Relaxed structures from a DFT study of Re on Mo's site at the coherent twin boundary on (112) in Mo (Im-3m)

They can include metastable forms and reference structures, such as a clean host or a free molecule. Learned potentials proposed many of the starting structures, and made any amorphous part.

A guest at one site (Mo167Re), relaxed in r2SCAN with the slip held:
168
Lattice="0 -8.9119 0 8.1861 4.4559 0 0 0 36.1514" pbc="T T T"
Mo 0.909 -6.684 1.235
Mo 3.637 -6.684 1.236
Mo 0.908 -2.228 1.236
Mo 3.638 -2.228 1.235
Mo 6.367 -2.228 1.236
Mo 6.366 2.228 1.236
Mo 2.728 -4.456 2.523
Mo 5.455 -4.457 2.523
Mo 2.728 0 2.523
Mo 5.455 0.001 2.523
Mo 8.185 0 2.522
Mo 8.185 4.456 2.522
Mo 1.822 -6.684 3.817
Mo 1.825 -2.228 3.812
Mo 4.554 -2.228 3.811
Mo 7.279 -2.228 3.808
Mo 4.553 2.228 3.817
Mo 7.282 2.228 3.814
Mo 0.919 -4.457 5.093
Mo 3.647 -4.455 5.096
Mo 6.38 -4.454 5.093
Mo 0.919 0.001 5.093
Mo 3.647 -0.001 5.096
Mo 6.38 -0.002 5.093
Mo 2.724 -6.684 6.382
Mo 0 -2.228 6.38
Mo 2.728 -2.228 6.373
Mo 5.456 -2.228 6.38
Mo 8.185 -2.228 6.389
Mo 5.456 2.228 6.382
Mo 1.82 -4.465 7.638
Mo 4.554 -4.456 7.632
Mo 7.285 -4.454 7.635
Mo 1.82 0.009 7.638
Mo 4.554 0 7.632
Mo 7.285 -0.002 7.635
Re 0.894 -6.684 8.986
Mo 3.62 -6.684 8.986
Mo 0.906 -2.228 8.986
Mo 3.624 -2.228 8.986
Mo 6.362 -2.228 8.986
Mo 6.36 2.228 8.986
Mo 1.82 -4.465 10.334
Mo 4.554 -4.456 10.34
Mo 7.285 -4.454 10.337
Mo 1.82 0.009 10.334
Mo 4.554 0 10.34
Mo 7.285 -0.002 10.337
Mo 2.724 -6.684 11.59
Mo 0 -2.228 11.592
Mo 2.728 -2.228 11.599
Mo 5.456 -2.228 11.592
Mo 8.185 -2.228 11.583
Mo 5.456 2.228 11.589
Mo 0.919 -4.457 12.879
Mo 3.647 -4.455 12.876
Mo 6.38 -4.454 12.879
Mo 0.919 0.001 12.879
Mo 3.647 -0.001 12.876
Mo 6.38 -0.002 12.879
Mo 1.822 -6.684 14.155
Mo 1.825 -2.228 14.16
Mo 4.554 -2.228 14.161
Mo 7.279 -2.228 14.164
Mo 4.553 2.228 14.155
Mo 7.282 2.228 14.158
Mo 2.728 -4.456 15.449
Mo 5.455 -4.457 15.449
Mo 2.728 0 15.449
Mo 5.455 0.001 15.449
Mo 8.185 0 15.449
Mo 8.185 4.456 15.449
Mo 0.909 -6.684 16.737
Mo 3.637 -6.684 16.735
Mo 0.908 -2.228 16.736
Mo 3.638 -2.228 16.737
Mo 6.367 -2.228 16.736
Mo 6.366 2.228 16.736
Mo 1.819 -4.456 18.021
Mo 4.548 -4.456 18.021
Mo 7.276 -4.456 18.021
Mo 1.819 0 18.021
Mo 4.548 0 18.021
Mo 7.276 0 18.021
Mo 0 -6.684 19.305
Mo 2.729 -6.684 19.306
Mo 0 -2.228 19.306
Mo 2.729 -2.228 19.306
Mo 5.457 -2.228 19.306
Mo 5.457 2.228 19.306
Mo 0.91 -4.456 20.593
Mo 3.638 -4.456 20.593
Mo 6.367 -4.456 20.593
Mo 0.91 0 20.593
Mo 3.638 0 20.593
Mo 6.367 0 20.593
Mo 1.813 -6.684 21.884
Mo 1.813 -2.228 21.884
Mo 4.542 -2.228 21.884
Mo 7.271 -2.228 21.884
Mo 4.542 2.228 21.884
Mo 7.271 2.228 21.884
Mo 2.718 -4.456 23.163
Mo 5.447 -4.456 23.163
Mo 8.176 -4.456 23.163
Mo 2.718 0 23.163
Mo 5.447 0 23.163
Mo 8.176 0 23.163
Mo 0.915 -6.684 24.451
Mo 3.644 -6.684 24.451
Mo 0.915 -2.228 24.451
Mo 3.644 -2.228 24.451
Mo 6.372 -2.228 24.451
Mo 6.373 2.228 24.451
Mo 1.814 -4.456 25.705
Mo 4.543 -4.456 25.705
Mo 7.271 -4.456 25.705
Mo 1.814 0 25.705
Mo 4.543 0 25.705
Mo 7.271 0 25.705
Mo 0.011 -6.684 27.062
Mo 2.739 -6.684 27.062
Mo 0.011 -2.228 27.062
Mo 2.739 -2.228 27.062
Mo 5.468 -2.228 27.062
Mo 5.468 2.228 27.062
Mo 1.814 -4.456 28.418
Mo 4.543 -4.456 28.419
Mo 7.271 -4.456 28.419
Mo 1.814 0 28.418
Mo 4.543 0 28.419
Mo 7.271 0 28.419
Mo 0.915 -6.684 29.673
Mo 3.644 -6.684 29.673
Mo 0.915 -2.228 29.673
Mo 3.644 -2.228 29.673
Mo 6.372 -2.228 29.673
Mo 6.373 2.228 29.673
Mo 2.718 -4.456 30.96
Mo 5.447 -4.456 30.96
Mo 8.176 -4.456 30.96
Mo 2.718 0 30.96
Mo 5.447 0 30.96
Mo 8.176 0 30.96
Mo 1.813 -6.684 32.24
Mo 1.813 -2.228 32.239
Mo 4.542 -2.228 32.24
Mo 7.271 -2.228 32.239
Mo 4.542 2.228 32.24
Mo 7.271 2.228 32.24
Mo 0.91 -4.456 33.531
Mo 3.638 -4.456 33.531
Mo 6.367 -4.456 33.531
Mo 0.91 0 33.531
Mo 3.638 0 33.531
Mo 6.367 0 33.531
Mo 0 -6.684 34.818
Mo 2.729 -6.684 34.818
Mo 0 -2.228 34.818
Mo 2.729 -2.228 34.817
Mo 5.457 -2.228 34.818
Mo 5.457 2.228 34.818
Mo 1.819 -4.456 36.103
Mo 4.548 -4.456 36.103
Mo 7.276 -4.456 36.102
Mo 1.819 0 36.103
Mo 4.548 0 36.103
Mo 7.276 0 36.102

A guest at one site (Mo167Re), relaxed in r2SCAN with the slip held:
168
Lattice="0 -8.9119 0 8.1861 4.4559 0 0 0 36.1514" pbc="T T T"
Mo 0.908 -6.684 1.234
Mo 3.637 -6.684 1.236
Mo 0.908 -2.228 1.234
Mo 3.637 -2.228 1.236
Mo 6.365 -2.228 1.236
Mo 6.365 2.228 1.236
Mo 2.728 -4.456 2.521
Mo 5.458 -4.456 2.52
Mo 8.183 -4.456 2.518
Mo 2.727 0 2.523
Mo 5.456 0 2.525
Mo 8.185 0 2.523
Mo 1.825 -6.685 3.813
Mo 1.825 -2.227 3.813
Mo 4.553 -2.229 3.816
Mo 7.284 -2.228 3.814
Mo 4.553 2.229 3.816
Mo 7.284 2.228 3.814
Mo 0.925 -4.456 5.093
Mo 3.654 -4.456 5.087
Mo 6.38 -4.456 5.094
Mo 0.922 0 5.089
Mo 3.648 0 5.094
Mo 6.381 0 5.099
Mo 0.003 -6.691 6.38
Mo 2.726 -6.685 6.38
Mo 0.003 -2.221 6.38
Mo 2.726 -2.226 6.38
Mo 5.457 -2.228 6.381
Mo 5.457 2.228 6.381
Mo 1.824 -4.456 7.629
Mo 4.549 -4.456 7.634
Mo 7.294 -4.456 7.637
Re 1.83 0 7.612
Mo 4.544 0 7.638
Mo 7.292 0 7.637
Mo 0.898 -6.699 8.983
Mo 3.624 -6.696 8.978
Mo 0.898 -2.213 8.983
Mo 3.624 -2.216 8.978
Mo 6.355 -2.229 8.986
Mo 6.355 2.229 8.986
Mo 1.825 -4.456 10.335
Mo 4.547 -4.456 10.341
Mo 1.819 0 10.308
Mo 4.562 0 10.347
Mo 7.283 0 10.341
Mo 7.27 -4.456 10.351
Mo 2.721 -6.688 11.592
Mo 2.721 -2.224 11.592
Mo 5.449 -2.227 11.595
Mo 8.183 -2.23 11.591
Mo 5.449 2.227 11.595
Mo 8.183 2.23 11.591
Mo 0.92 -4.456 12.879
Mo 3.646 -4.456 12.881
Mo 6.375 -4.456 12.882
Mo 0.917 0 12.884
Mo 3.641 0 12.877
Mo 6.378 0 12.881
Mo 1.823 -6.684 14.159
Mo 1.823 -2.228 14.159
Mo 4.552 -2.227 14.159
Mo 7.28 -2.226 14.16
Mo 4.552 2.227 14.159
Mo 7.28 2.226 14.16
Mo 5.454 0 15.45
Mo 8.185 4.456 15.449
Mo 2.727 -4.456 15.45
Mo 5.456 -4.456 15.451
Mo 2.728 0 15.451
Mo 8.185 0 15.451
Mo 0.909 -6.684 16.737
Mo 3.637 -6.684 16.737
Mo 0.909 -2.228 16.737
Mo 3.637 -2.228 16.737
Mo 6.366 -2.228 16.737
Mo 6.366 2.228 16.737
Mo 1.819 -4.456 18.022
Mo 4.547 -4.456 18.022
Mo 7.276 -4.456 18.023
Mo 1.819 0 18.021
Mo 4.548 0 18.022
Mo 7.276 0 18.022
Mo 0.001 -6.684 19.307
Mo 2.73 -6.684 19.306
Mo 0.001 -2.228 19.307
Mo 2.73 -2.228 19.306
Mo 5.458 -2.228 19.307
Mo 5.458 2.228 19.307
Mo 0.911 -4.456 20.593
Mo 3.64 -4.456 20.594
Mo 6.369 -4.456 20.593
Mo 0.911 0 20.594
Mo 3.64 0 20.593
Mo 6.369 0 20.594
Mo 1.815 -6.684 21.885
Mo 1.815 -2.228 21.885
Mo 4.544 -2.228 21.884
Mo 7.272 -2.228 21.885
Mo 4.544 2.228 21.884
Mo 7.272 2.228 21.885
Mo 2.72 -4.456 23.164
Mo 5.449 -4.456 23.164
Mo 8.177 -4.456 23.164
Mo 2.72 0 23.164
Mo 5.449 0 23.164
Mo 8.177 0 23.164
Mo 0.917 -6.684 24.451
Mo 3.646 -6.684 24.451
Mo 0.917 -2.228 24.451
Mo 3.646 -2.228 24.451
Mo 6.374 -2.228 24.451
Mo 6.374 2.228 24.451
Mo 1.816 -4.456 25.705
Mo 4.545 -4.456 25.705
Mo 7.274 -4.456 25.705
Mo 1.816 0 25.705
Mo 4.545 0 25.705
Mo 7.274 0 25.705
Mo 0.012 -6.684 27.062
Mo 2.741 -6.684 27.062
Mo 0.012 -2.228 27.062
Mo 2.741 -2.228 27.062
Mo 5.47 -2.228 27.062
Mo 5.47 2.228 27.062
Mo 1.814 -4.456 28.419
Mo 4.542 -4.456 28.419
Mo 7.27 -4.456 28.418
Mo 1.813 0 28.419
Mo 4.542 0 28.419
Mo 7.271 0 28.419
Mo 0.914 -6.684 29.672
Mo 3.643 -6.684 29.673
Mo 0.914 -2.228 29.672
Mo 3.643 -2.228 29.673
Mo 6.371 -2.228 29.672
Mo 6.371 2.228 29.672
Mo 2.717 -4.456 30.96
Mo 5.446 -4.456 30.96
Mo 8.174 -4.456 30.96
Mo 2.717 0 30.96
Mo 5.446 0 30.96
Mo 8.174 0 30.96
Mo 1.812 -6.684 32.239
Mo 1.812 -2.228 32.239
Mo 4.541 -2.228 32.239
Mo 7.27 -2.228 32.239
Mo 4.541 2.228 32.239
Mo 7.27 2.228 32.239
Mo 0.908 -4.456 33.53
Mo 3.637 -4.456 33.53
Mo 6.366 -4.456 33.53
Mo 0.909 0 33.53
Mo 3.637 0 33.53
Mo 6.366 0 33.53
Mo 2.728 -6.684 34.817
Mo 2.728 -2.228 34.817
Mo 5.456 -2.228 34.817
Mo 8.184 -2.228 34.817
Mo 5.456 2.228 34.817
Mo 8.184 2.228 34.817
Mo 1.817 -4.456 36.102
Mo 4.546 -4.456 36.102
Mo 7.275 -4.456 36.102
Mo 1.818 0 36.101
Mo 4.546 0 36.103
Mo 7.275 0 36.103

A guest at one site (Mo167Re), relaxed in r2SCAN with the slip held:
168
Lattice="0 -8.9119 0 8.1861 4.4559 0 0 0 36.1514" pbc="T T T"
Mo 0.908 -6.684 1.237
Mo 3.636 -6.684 1.24
Mo 0.909 -2.228 1.234
Mo 3.638 -2.228 1.234
Mo 6.364 -2.228 1.232
Mo 6.366 2.228 1.236
Mo 2.727 -4.456 2.524
Mo 5.458 -4.455 2.523
Mo 8.185 -4.455 2.522
Mo 2.727 0 2.524
Mo 5.458 -0.001 2.523
Mo 8.185 -0.001 2.522
Mo 1.82 -6.684 3.819
Mo 1.827 -2.228 3.808
Mo 4.555 -2.228 3.812
Mo 7.283 -2.228 3.814
Mo 4.558 2.228 3.818
Mo 7.285 2.228 3.813
Mo 0.92 -4.459 5.092
Mo 3.651 -4.456 5.092
Mo 6.384 -4.449 5.094
Mo 0.92 0.003 5.092
Mo 3.651 0 5.092
Mo 6.384 -0.007 5.094
Re 0.001 -6.684 6.379
Mo 2.723 -6.684 6.377
Mo 2.718 -2.228 6.375
Mo 5.458 -2.228 6.377
Mo 5.461 2.228 6.38
Mo 8.182 2.228 6.376
Mo 1.819 -4.462 7.625
Mo 4.553 -4.456 7.629
Mo 7.284 -4.451 7.628
Mo 1.819 0.006 7.625
Mo 4.553 0 7.629
Mo 7.284 -0.005 7.628
Mo 0.9 -6.684 8.981
Mo 3.628 -6.684 8.985
Mo 0.897 -2.228 8.982
Mo 3.625 -2.228 8.98
Mo 6.359 -2.228 8.977
Mo 6.355 2.228 8.99
Mo 1.823 -4.458 10.336
Mo 4.552 -4.455 10.339
Mo 7.278 -4.456 10.337
Mo 1.823 0.002 10.336
Mo 4.552 -0.001 10.339
Mo 7.278 0 10.337
Mo 2.723 -6.684 11.595
Mo 2.723 -2.228 11.593
Mo 5.452 -2.228 11.592
Mo 8.18 -2.228 11.589
Mo 5.451 2.228 11.596
Mo 8.181 2.228 11.593
Mo 0.918 -4.456 12.88
Mo 3.647 -4.455 12.879
Mo 6.376 -4.456 12.88
Mo 0.918 0 12.88
Mo 3.647 -0.001 12.879
Mo 6.376 0 12.88
Mo 1.824 -6.684 14.159
Mo 1.824 -2.228 14.159
Mo 4.552 -2.228 14.16
Mo 7.281 -2.228 14.16
Mo 4.553 2.228 14.16
Mo 7.282 2.228 14.16
Mo 2.727 -4.456 15.45
Mo 5.456 -4.456 15.45
Mo 2.727 0 15.45
Mo 5.456 0 15.45
Mo 8.185 0 15.45
Mo 8.185 4.456 15.45
Mo 0.909 -6.684 16.737
Mo 3.638 -6.684 16.737
Mo 0.909 -2.228 16.737
Mo 3.638 -2.228 16.737
Mo 6.367 -2.228 16.737
Mo 6.367 2.228 16.738
Mo 1.819 -4.456 18.022
Mo 4.548 -4.456 18.022
Mo 7.276 -4.456 18.022
Mo 1.819 0 18.022
Mo 4.548 0 18.022
Mo 7.276 0 18.022
Mo 0.001 -6.684 19.307
Mo 2.729 -6.684 19.307
Mo 0.001 -2.228 19.307
Mo 2.729 -2.228 19.307
Mo 5.458 -2.228 19.307
Mo 5.458 2.228 19.307
Mo 0.911 -4.456 20.594
Mo 3.64 -4.456 20.594
Mo 6.368 -4.456 20.594
Mo 0.911 0 20.594
Mo 3.64 0 20.594
Mo 6.368 0 20.594
Mo 1.815 -6.684 21.885
Mo 1.815 -2.228 21.885
Mo 4.543 -2.228 21.885
Mo 7.272 -2.228 21.885
Mo 4.543 2.228 21.884
Mo 7.272 2.228 21.885
Mo 2.719 -4.456 23.164
Mo 5.448 -4.456 23.164
Mo 8.177 -4.456 23.164
Mo 2.719 0 23.164
Mo 5.448 0 23.164
Mo 8.177 0 23.164
Mo 0.916 -6.684 24.451
Mo 3.645 -6.684 24.451
Mo 0.916 -2.228 24.451
Mo 3.645 -2.228 24.451
Mo 6.373 -2.228 24.451
Mo 6.373 2.228 24.451
Mo 1.815 -4.456 25.705
Mo 4.544 -4.456 25.705
Mo 7.272 -4.456 25.705
Mo 1.815 0 25.705
Mo 4.544 0 25.705
Mo 7.272 0 25.705
Mo 0.011 -6.684 27.062
Mo 2.74 -6.684 27.062
Mo 0.011 -2.228 27.062
Mo 2.74 -2.228 27.062
Mo 5.468 -2.228 27.062
Mo 5.468 2.228 27.062
Mo 1.814 -4.456 28.419
Mo 4.542 -4.456 28.419
Mo 7.271 -4.456 28.419
Mo 1.814 0 28.419
Mo 4.542 0 28.419
Mo 7.271 0 28.419
Mo 0.915 -6.684 29.673
Mo 3.643 -6.684 29.673
Mo 0.915 -2.228 29.673
Mo 3.643 -2.228 29.673
Mo 6.372 -2.228 29.673
Mo 6.372 2.228 29.673
Mo 2.718 -4.456 30.96
Mo 5.446 -4.456 30.96
Mo 8.175 -4.456 30.96
Mo 2.718 0 30.96
Mo 5.446 0 30.96
Mo 8.175 0 30.96
Mo 1.813 -6.684 32.24
Mo 1.812 -2.228 32.24
Mo 4.541 -2.228 32.24
Mo 7.27 -2.228 32.24
Mo 4.541 2.228 32.24
Mo 7.27 2.228 32.24
Mo 0.909 -4.456 33.531
Mo 3.638 -4.456 33.531
Mo 6.366 -4.456 33.531
Mo 0.909 0 33.531
Mo 3.638 0 33.531
Mo 6.366 0 33.531
Mo 0 -6.684 34.818
Mo 2.728 -6.684 34.819
Mo -0.001 -2.228 34.818
Mo 2.728 -2.228 34.818
Mo 5.457 -2.228 34.818
Mo 5.456 2.228 34.819
Mo 1.818 -4.456 36.103
Mo 4.547 -4.456 36.103
Mo 7.275 -4.456 36.102
Mo 1.818 0 36.103
Mo 4.547 0.001 36.103
Mo 7.275 0 36.102

A guest at one site (Mo167Re), relaxed in r2SCAN with the slip held:
168
Lattice="0 -8.9119 0 8.1861 4.4559 0 0 0 36.1514" pbc="T T T"
Re 0.909 -6.684 1.233
Mo 3.634 -6.684 1.233
Mo 0.909 -2.228 1.233
Mo 3.631 -2.228 1.23
Mo 6.37 -2.228 1.232
Mo 6.373 2.228 1.235
Mo 0 -8.908 2.517
Mo 0 -4.46 2.517
Mo 2.722 -4.462 2.514
Mo 5.455 -4.456 2.517
Mo 2.722 0.006 2.514
Mo 5.455 0 2.517
Mo 1.823 -6.684 3.806
Mo 1.821 -2.228 3.807
Mo 4.548 -2.228 3.803
Mo 7.285 -2.228 3.801
Mo 4.551 2.228 3.808
Mo 7.279 2.228 3.812
Mo 0.919 -4.457 5.086
Mo 3.646 -4.457 5.086
Mo 6.377 -4.456 5.084
Mo 0.919 0.001 5.086
Mo 3.646 0.001 5.086
Mo 6.377 0 5.084
Mo 2.723 -6.684 6.377
Mo 2.723 -2.228 6.372
Mo 5.453 -2.228 6.368
Mo 8.181 -2.228 6.371
Mo 5.45 2.228 6.375
Mo 8.18 2.228 6.374
Mo 1.824 -4.456 7.628
Mo 4.553 -4.455 7.626
Mo 7.281 -4.456 7.627
Mo 1.824 0 7.628
Mo 4.553 -0.001 7.626
Mo 7.281 0 7.627
Mo 0.898 -6.684 8.984
Mo 3.627 -6.684 8.983
Mo 0.899 -2.228 8.984
Mo 3.629 -2.228 8.983
Mo 6.357 -2.228 8.982
Mo 6.357 2.228 8.983
Mo 1.824 -4.456 10.34
Mo 4.552 -4.456 10.339
Mo 7.281 -4.456 10.34
Mo 1.824 0 10.34
Mo 4.552 0 10.339
Mo 7.281 0 10.34
Mo 2.723 -6.684 11.594
Mo 2.723 -2.228 11.594
Mo 5.451 -2.228 11.594
Mo 8.18 -2.228 11.594
Mo 5.451 2.228 11.594
Mo 8.18 2.228 11.594
Mo 0.919 -4.456 12.881
Mo 3.648 -4.456 12.881
Mo 6.377 -4.456 12.881
Mo 0.919 0 12.881
Mo 3.648 0 12.881
Mo 6.377 0 12.881
Mo 1.824 -6.684 14.161
Mo 1.824 -2.228 14.161
Mo 4.553 -2.228 14.161
Mo 7.281 -2.228 14.161
Mo 4.553 2.228 14.161
Mo 7.281 2.228 14.161
Mo 2.728 -4.456 15.452
Mo 5.456 -4.456 15.452
Mo 2.728 0 15.452
Mo 5.456 0 15.452
Mo 8.185 0 15.452
Mo 8.185 4.456 15.452
Mo 0.909 -6.684 16.739
Mo 3.638 -6.684 16.739
Mo 0.909 -2.228 16.739
Mo 3.638 -2.228 16.739
Mo 6.366 -2.228 16.739
Mo 6.366 2.228 16.739
Mo 1.819 -4.456 18.023
Mo 4.548 -4.456 18.023
Mo 7.276 -4.456 18.023
Mo 1.819 0 18.023
Mo 4.548 0 18.023
Mo 7.276 0 18.023
Mo 0.001 -6.684 19.308
Mo 2.729 -6.684 19.308
Mo 0.001 -2.228 19.308
Mo 2.729 -2.228 19.308
Mo 5.458 -2.228 19.308
Mo 5.458 2.228 19.308
Mo 0.911 -4.456 20.595
Mo 3.639 -4.456 20.595
Mo 6.368 -4.456 20.595
Mo 0.911 0 20.595
Mo 3.639 0 20.595
Mo 6.368 0 20.595
Mo 1.814 -6.684 21.886
Mo 1.814 -2.228 21.886
Mo 4.543 -2.228 21.886
Mo 7.271 -2.228 21.886
Mo 4.543 2.228 21.886
Mo 7.271 2.228 21.886
Mo 2.719 -4.456 23.166
Mo 5.448 -4.456 23.166
Mo 8.176 -4.456 23.166
Mo 2.719 0 23.166
Mo 5.448 0 23.166
Mo 8.176 0 23.166
Mo 0.916 -6.684 24.453
Mo 3.644 -6.684 24.453
Mo 0.916 -2.228 24.453
Mo 3.644 -2.228 24.453
Mo 6.373 -2.228 24.453
Mo 6.373 2.228 24.453
Mo 1.815 -4.456 25.707
Mo 4.544 -4.456 25.707
Mo 7.272 -4.456 25.707
Mo 1.815 0 25.707
Mo 4.544 0 25.707
Mo 7.272 0 25.707
Mo 0.011 -6.684 27.064
Mo 2.739 -6.684 27.063
Mo 0.01 -2.228 27.064
Mo 2.739 -2.228 27.064
Mo 5.468 -2.228 27.064
Mo 5.468 2.228 27.064
Mo 1.814 -4.456 28.42
Mo 4.543 -4.456 28.421
Mo 7.271 -4.456 28.42
Mo 1.814 0 28.42
Mo 4.543 0 28.421
Mo 7.271 0 28.42
Mo 0.916 -6.684 29.674
Mo 3.644 -6.684 29.675
Mo 0.915 -2.228 29.674
Mo 3.644 -2.228 29.674
Mo 6.373 -2.228 29.675
Mo 6.372 2.228 29.675
Mo 2.719 -4.456 30.962
Mo 5.447 -4.457 30.962
Mo 8.176 -4.456 30.961
Mo 2.719 0 30.962
Mo 5.447 0.001 30.962
Mo 8.176 0 30.961
Mo 1.813 -6.684 32.243
Mo 1.815 -2.228 32.24
Mo 4.544 -2.228 32.239
Mo 7.27 -2.228 32.237
Mo 4.541 2.228 32.245
Mo 7.272 2.228 32.241
Mo 0.911 -4.457 33.532
Mo 3.639 -4.456 33.534
Mo 6.37 -4.455 33.532
Mo 0.911 0.001 33.532
Mo 3.639 0 33.534
Mo 6.37 -0.001 33.532
Mo 0.002 -6.684 34.821
Mo 2.726 -6.684 34.824
Mo 0.004 -2.228 34.818
Mo 2.732 -2.228 34.813
Mo 5.46 -2.228 34.817
Mo 5.462 2.228 34.823
Mo 1.818 -4.46 36.102
Mo 4.549 -4.456 36.102
Mo 7.282 -4.45 36.104
Mo 1.818 0.004 36.102
Mo 4.549 0 36.102
Mo 7.282 -0.006 36.104

A guest at one site (Mo167Re), relaxed in r2SCAN with the slip held:
168
Lattice="0 -8.9119 0 8.1861 4.4559 0 0 0 36.1514" pbc="T T T"
Mo 0.91 -6.688 1.23
Mo 3.632 -6.69 1.228
Mo 0.91 -2.224 1.23
Mo 3.632 -2.222 1.228
Mo 6.366 -2.228 1.23
Mo 6.366 2.228 1.23
Mo 2.724 -4.456 2.516
Mo 5.452 -4.456 2.512
Mo 0.002 0 2.51
Mo 2.726 0 2.515
Mo 5.454 0 2.517
Mo 8.182 0 2.522
Mo 1.824 -6.685 3.807
Mo 1.824 -2.227 3.807
Mo 4.551 -2.227 3.806
Mo 7.282 -2.228 3.805
Mo 4.551 2.227 3.806
Mo 7.282 2.228 3.805
Mo 0.919 -4.456 5.087
Mo 3.648 -4.456 5.086
Mo 6.378 -4.456 5.082
Mo 0.92 0 5.085
Mo 3.649 0 5.09
Mo 6.375 0 5.088
Mo 2.723 -6.684 6.374
Mo 2.723 -2.228 6.374
Mo 5.452 -2.229 6.373
Mo 8.18 -2.228 6.372
Mo 5.452 2.229 6.373
Mo 8.18 2.228 6.372
Mo 1.824 -4.456 7.627
Mo 4.553 -4.456 7.627
Mo 7.282 -4.456 7.626
Mo 1.823 0 7.627
Mo 4.552 0 7.627
Mo 7.282 0 7.627
Mo 0.899 -6.684 8.984
Mo 3.628 -6.683 8.984
Mo 0.899 -2.228 8.984
Mo 3.628 -2.228 8.984
Mo 6.357 -2.228 8.983
Mo 6.357 2.228 8.983
Mo 1.824 -4.456 10.341
Mo 4.553 -4.456 10.34
Mo 7.281 -4.456 10.34
Mo 1.824 0 10.34
Mo 4.552 0 10.341
Mo 7.281 0 10.34
Mo 2.723 -6.684 11.595
Mo 2.723 -2.228 11.595
Mo 5.451 -2.228 11.595
Mo 8.18 -2.228 11.595
Mo 5.451 2.228 11.595
Mo 8.18 2.228 11.595
Mo 0.919 -4.456 12.882
Mo 3.648 -4.456 12.882
Mo 6.377 -4.456 12.882
Mo 0.919 0 12.882
Mo 3.648 0 12.882
Mo 6.377 0 12.882
Mo 1.824 -6.684 14.161
Mo 1.824 -2.228 14.161
Mo 4.553 -2.228 14.161
Mo 7.282 -2.228 14.161
Mo 4.553 2.228 14.161
Mo 7.282 2.228 14.161
Mo 2.728 -4.456 15.452
Mo 5.456 -4.456 15.452
Mo 2.728 0 15.452
Mo 5.456 0 15.452
Mo 8.185 0 15.452
Mo 8.185 4.456 15.452
Mo 0.909 -6.684 16.739
Mo 3.638 -6.684 16.739
Mo 0.909 -2.228 16.739
Mo 3.638 -2.228 16.739
Mo 6.366 -2.228 16.739
Mo 6.366 2.228 16.739
Mo 1.819 -4.456 18.024
Mo 4.548 -4.456 18.024
Mo 7.277 -4.456 18.024
Mo 1.819 0 18.024
Mo 4.548 0 18.024
Mo 7.277 0 18.024
Mo 0.001 -6.684 19.309
Mo 2.729 -6.684 19.309
Mo 0.001 -2.228 19.309
Mo 2.729 -2.228 19.309
Mo 5.458 -2.228 19.309
Mo 5.458 2.228 19.309
Mo 0.911 -4.456 20.595
Mo 3.639 -4.456 20.596
Mo 6.368 -4.456 20.596
Mo 0.911 0 20.596
Mo 3.639 0 20.595
Mo 6.368 0 20.595
Mo 1.814 -6.684 21.886
Mo 1.814 -2.228 21.886
Mo 4.543 -2.228 21.886
Mo 7.271 -2.228 21.886
Mo 4.543 2.228 21.886
Mo 7.271 2.228 21.886
Mo 2.719 -4.456 23.166
Mo 5.448 -4.456 23.166
Mo 8.176 -4.456 23.166
Mo 2.719 0 23.166
Mo 5.448 0 23.166
Mo 8.176 0 23.166
Mo 0.916 -6.684 24.453
Mo 3.644 -6.684 24.453
Mo 0.916 -2.228 24.453
Mo 3.644 -2.228 24.453
Mo 6.373 -2.228 24.453
Mo 6.373 2.228 24.453
Mo 1.815 -4.456 25.707
Mo 4.543 -4.456 25.707
Mo 7.272 -4.456 25.707
Mo 1.814 0 25.707
Mo 4.543 0 25.707
Mo 7.272 0 25.707
Mo 0.01 -6.683 27.064
Mo 2.739 -6.684 27.064
Mo 0.01 -2.228 27.064
Mo 2.739 -2.228 27.064
Mo 5.468 -2.228 27.064
Mo 5.468 2.228 27.064
Mo 1.814 -4.456 28.42
Mo 4.543 -4.456 28.421
Mo 7.272 -4.456 28.42
Mo 1.815 0 28.42
Mo 4.543 0 28.421
Mo 7.271 0 28.421
Mo 0.915 -6.684 29.674
Mo 3.644 -6.684 29.675
Mo 0.915 -2.228 29.674
Mo 3.644 -2.228 29.675
Mo 6.372 -2.227 29.675
Mo 6.372 2.227 29.675
Mo 2.72 -4.456 30.961
Mo 5.449 -4.456 30.96
Mo 8.176 -4.456 30.957
Mo 2.719 0 30.963
Mo 5.447 0 30.966
Mo 8.177 0 30.962
Mo 1.814 -6.685 32.241
Mo 1.814 -2.227 32.241
Mo 4.543 -2.228 32.243
Mo 7.274 -2.229 32.241
Mo 4.543 2.228 32.243
Mo 7.274 2.229 32.241
Mo 0.914 -4.456 33.532
Mo 3.642 -4.456 33.526
Mo 6.37 -4.456 33.53
Mo 0.912 0 33.533
Mo 3.636 0 33.538
Mo 6.372 0 33.536
Mo 0.007 -6.69 34.82
Mo 2.728 -6.688 34.817
Mo 0.007 -2.222 34.82
Mo 2.728 -2.224 34.817
Mo 5.459 -2.228 34.818
Mo 5.459 2.228 34.818
Mo 1.819 -4.456 36.1
Mo 4.541 -4.456 36.097
Mo 7.28 -4.456 36.099
Re 1.819 0 36.1
Mo 4.544 0 36.1
Mo 7.283 0 36.102
